Relaxed crystal structures

Sr3LaTa3O12 (R3m), relaxed in HSE06:
{"group": "R3m", "cell": {"a": 5.635, "c": 27.171}, "sites": [["Sr", "3a", 0, 0, 0], ["Sr", "3a", 0, 0, 0.1485], ["Sr", "3a", 0, 0, 0.5715], ["La", "3a", 0, 0, 0.4281], ["Ta", "3a", 0, 0, 0.2847], ["Ta", "3a", 0, 0, 0.7083], ["Ta", "3a", 0, 0, 0.8614], ["O", "9b", 0.1632, 0.8368, 0.4949], ["O", "9b", 0.1664, 0.8336, 0.9098], ["O", "9b", 0.1664, 0.8336, 0.3255], ["O", "9b", 0.1689, 0.8311, 0.741]]}
